Relaxed crystal structures

ThNI (P4/nmm), relaxed in optB86b-vdW:
{"group": "P4/nmm", "origin": 2, "cell": {"a": 4.107, "c": 9.207}, "sites": [["Th", "2c", 0.25, 0.25, 0.1239], ["N", "2a", 0.75, 0.25, 0], ["I", "2c", 0.25, 0.25, 0.6634]]}

KSnN (P63mc), relaxed in optB86b-vdW:
{"group": "P6_3mc", "cell": {"a": 3.423, "c": 12.125}, "sites": [["K", "2a", 0, 0, 0], ["N", "2b", "1/3", "2/3", 0.1546], ["Sn", "2b", "1/3", "2/3", 0.7425]]}

NaSnN (P63mc), relaxed in optB86b-vdW:
{"group": "P6_3mc", "cell": {"a": 3.338, "c": 11.026}, "sites": [["Na", "2a", 0, 0, 0], ["N", "2b", "1/3", "2/3", 0.1425], ["Sn", "2b", "1/3", "2/3", 0.7419]]}

NaSnN (P63mc), relaxed in optB86b-vdW:
{"group": "P6_3mc", "cell": {"a": 3.343, "c": 10.858}, "sites": [["Na", "2b", "1/3", "2/3", 0], ["N", "2b", "1/3", "2/3", 0.6446], ["Sn", "2a", 0, 0, 0.2447]]}

NbON (I41md), relaxed in optB86b-vdW:
{"group": "I4_1md", "cell": {"a": 3.931, "c": 10.244}, "sites": [["Nb", "4a", 0, 0, 0], ["N", "4a", 0, 0, 0.188], ["O", "4a", 0, 0, 0.7655]]}

NbON (P21/c), relaxed in optB86b-vdW:
{"group": "P2_1/c", "cell": {"a": 4.978, "b": 5.044, "c": 5.197, "beta": 99.73}, "sites": [["Nb", "4e", 0.2939, 0.0484, 0.2187], ["O", "4e", 0.0621, 0.3238, 0.3475], ["N", "4e", 0.4408, 0.7551, 0.4774]]}

TiNF (P21/c), relaxed in optB86b-vdW:
{"group": "P2_1/c", "cell": {"a": 4.942, "b": 4.974, "c": 5.067, "beta": 97.62}, "sites": [["Ti", "4e", 0.3202, 0.021, 0.2191], ["F", "4e", 0.0546, 0.3407, 0.3186], ["N", "4e", 0.454, 0.755, 0.4897]]}

NbON (Pca21), relaxed in optB86b-vdW:
{"group": "Pca2_1", "cell": {"a": 5.151, "b": 4.877, "c": 4.991}, "sites": [["Nb", "4a", 0.0279, 0.283, 0.25], ["O", "4a", 0.3748, 0.0672, 0.1345], ["N", "4a", 0.2304, 0.5399, 0.0055]]}

LiSrN (P42/mmc), relaxed in optB86b-vdW:
{"group": "P4_2/mmc", "cell": {"a": 3.905, "c": 7.038}, "sites": [["Sr", "2e", 0, 0, 0.25], ["Li", "2b", 0.5, 0.5, 0], ["N", "2c", 0, 0.5, 0]]}

NaMgN (P4/nmm), relaxed in optB86b-vdW:
{"group": "P4/nmm", "origin": 2, "cell": {"a": 3.848, "c": 5.579}, "sites": [["Mg", "2a", 0.75, 0.25, 0], ["N", "2c", 0.25, 0.25, 0.1696], ["Na", "2c", 0.25, 0.25, 0.5957]]}

NaMgN (Pnma), relaxed in r2SCAN:
{"group": "Pnma", "cell": {"a": 6.464, "b": 3.681, "c": 6.166}, "sites": [["Na", "4c", 0.4654, 0.25, -0.1581], ["Mg", "4c", 0.3539, 0.25, 0.4167], ["N", "4c", 0.1904, 0.25, 0.1082]]}

LiSrN (Pnma), relaxed in optB86b-vdW:
{"group": "Pnma", "cell": {"a": 9.108, "b": 3.751, "c": 5.772}, "sites": [["Sr", "4c", 0.3408, 0.25, 0.0235], ["Li", "4c", 0.4628, 0.25, 0.5775], ["N", "4c", 0.0843, 0.25, 0.228]]}

TiNF (Pbcm), relaxed in r2SCAN:
{"group": "Pbcm", "cell": {"a": 4.828, "b": 5.025, "c": 5.14}, "sites": [["Ti", "4d", 0.1757, 0.0101, 0.25], ["N", "4c", 0.9695, 0.25, 0], ["F", "4d", 0.4556, 0.3502, 0.25]]}
